Relaxed structures: Fm-3m Cu(111) on Fmmm Rb2P3(111)

10 cells of Cu(111) on 1 of Rb2P3(111), with [2-31] along [1-10]; the film is strained by −0.8% and −4.2% in the plane and +1.7% along its normal. The learned potential PET-MAD placed the film on the substrate, for up to three pairs of terminations. DFT then relaxed up to 6 Å on each side of the interface, with the rest of the substrate held and the rest of the film rigid, and the same atoms of each slab alone.

The interface (Cu60P24Rb16), relaxed in r2SCAN+rVV10:
100
Lattice="6.5616 0 0 3.0588 7.9866 0 0 0 48" pbc="T T F"
P 6.481 0.914 7.021
Rb 3.228 2.041 7.029
Rb 5.075 6.059 7.332
P 6.439 2.894 7.835
P 8.319 7.362 7.879
P 7.011 7.828 9.53
P 5.204 3.353 9.552
Rb 1.925 4.694 10.228
Rb 0.619 0.663 10.414
P 3.942 1.818 10.395
P 3.437 6.284 13.009
Rb 6.76 7.463 13.004
Rb 5.452 3.385 13.192
P 2.171 4.736 13.799
P 0.378 0.255 13.889
P 7.467 5.173 15.481
P 5.674 0.693 15.571
Rb 2.393 2.044 16.178
Rb 4.143 5.952 16.366
P 7.467 7.131 16.36
P 3.881 3.601 18.981
Rb 7.204 4.78 18.975
Rb 5.896 0.702 19.163
P 2.615 2.053 19.77
P 3.881 5.559 19.86
P 1.349 2.49 21.452
P 2.615 5.996 21.542
Rb 5.896 7.347 22.149
Rb 4.587 3.269 22.337
P 7.91 4.449 22.332
P 4.367 0.916 24.766
Rb 1.19 2.05 24.947
Rb 2.974 5.947 25.097
P 6.256 7.325 25.631
P 4.405 2.828 25.752
P 3.221 3.247 27.527
P 5.168 7.657 27.477
Rb 6.5 4.558 27.772
Rb 5.461 0.447 27.864
P 2.349 1.543 28.571
Cu 1.197 1.883 30.524
Cu 3.549 1.082 30.588
Cu 3.176 3.5 30.594
Cu 5.485 2.686 30.741
Cu 2.75 5.874 30.697
Cu 7.005 6.666 30.735
Cu 4.67 7.433 30.651
Cu 5.866 0.275 30.827
Cu 7.403 4.288 30.781
Cu 5.081 5.067 30.751
Cu 2.168 0.785 32.709
Cu 4.089 2.374 32.741
Cu 1.792 3.164 32.73
Cu 4.467 0.002 32.791
Cu 6.446 1.6 32.778
Cu 6.019 3.984 32.817
Cu 3.689 4.759 32.766
Cu 7.948 5.588 32.813
Cu 5.62 6.38 32.787
Cu 3.317 7.167 32.797
Cu 0.791 0.488 34.849
Cu 5.034 1.29 34.845
Cu 2.709 2.076 34.836
Cu 2.31 4.47 34.849
Cu 6.96 2.884 34.853
Cu 4.628 3.673 34.854
Cu 6.555 5.282 34.867
Cu 4.234 6.07 34.858
Cu 8.481 6.883 34.861
Cu 6.155 7.677 34.857
Cu 5.972 0.189 36.94
Cu 3.653 0.987 36.94
Cu 1.334 1.786 36.94
Cu 5.577 2.584 36.94
Cu 3.258 3.383 36.94
Cu 7.501 4.182 36.94
Cu 5.182 4.98 36.94
Cu 2.864 5.779 36.94
Cu 7.106 6.578 36.94
Cu 4.788 7.376 36.94
Cu 2.262 0.712 38.998
Cu 6.505 1.511 38.998
Cu 4.186 2.31 38.998
Cu 1.867 3.108 38.998
Cu 6.11 3.907 38.998
Cu 3.791 4.706 38.998
Cu 8.034 5.504 38.998
Cu 5.715 6.303 38.998
Cu 3.397 7.102 38.998
Cu 7.639 7.9 38.998
Cu 0.869 0.432 41.06
Cu 5.112 1.23 41.06
Cu 2.793 2.029 41.06
Cu 7.036 2.828 41.06
Cu 4.717 3.626 41.06
Cu 2.398 4.425 41.06
Cu 6.641 5.224 41.06
Cu 4.322 6.022 41.06
Cu 8.565 6.821 41.06
Cu 6.246 7.62 41.06

The strained slab of Fm-3m Cu(111) alone (Cu60), relaxed in r2SCAN+rVV10:
60
Lattice="6.5616 0 0 3.0588 7.9866 0 0 0 24" pbc="T T F"
Cu 5.9 0.255 6.788
Cu 3.581 1.053 6.789
Cu 1.262 1.852 6.788
Cu 5.505 2.65 6.788
Cu 3.187 3.449 6.788
Cu 7.43 4.248 6.788
Cu 5.111 5.047 6.788
Cu 2.792 5.845 6.788
Cu 7.035 6.644 6.788
Cu 4.716 7.443 6.788
Cu 2.197 0.772 8.867
Cu 6.439 1.571 8.867
Cu 4.121 2.369 8.867
Cu 1.802 3.168 8.866
Cu 6.045 3.967 8.866
Cu 3.726 4.765 8.867
Cu 7.969 5.564 8.866
Cu 5.65 6.363 8.867
Cu 3.331 7.161 8.866
Cu 7.574 7.96 8.866
Cu 0.804 0.483 10.947
Cu 5.047 1.282 10.947
Cu 2.728 2.08 10.947
Cu 6.971 2.879 10.946
Cu 4.653 3.678 10.946
Cu 2.334 4.476 10.946
Cu 6.577 5.275 10.946
Cu 4.258 6.074 10.947
Cu 8.501 6.872 10.946
Cu 6.182 7.671 10.947
Cu 5.988 0.191 13.034
Cu 3.669 0.99 13.034
Cu 1.35 1.788 13.034
Cu 5.593 2.587 13.034
Cu 3.274 3.386 13.034
Cu 7.517 4.184 13.034
Cu 5.198 4.983 13.034
Cu 2.88 5.782 13.034
Cu 7.122 6.58 13.034
Cu 4.804 7.379 13.034
Cu 2.278 0.715 15.092
Cu 6.521 1.514 15.092
Cu 4.202 2.312 15.092
Cu 1.883 3.111 15.092
Cu 6.126 3.91 15.092
Cu 3.807 4.708 15.092
Cu 8.05 5.507 15.092
Cu 5.731 6.306 15.092
Cu 3.413 7.104 15.092
Cu 7.655 7.903 15.092
Cu 0.885 0.434 17.154
Cu 5.128 1.233 17.154
Cu 2.809 2.032 17.154
Cu 7.052 2.83 17.154
Cu 4.733 3.629 17.154
Cu 2.414 4.428 17.154
Cu 6.657 5.226 17.154
Cu 4.338 6.025 17.154
Cu 8.581 6.824 17.154
Cu 6.263 7.622 17.154
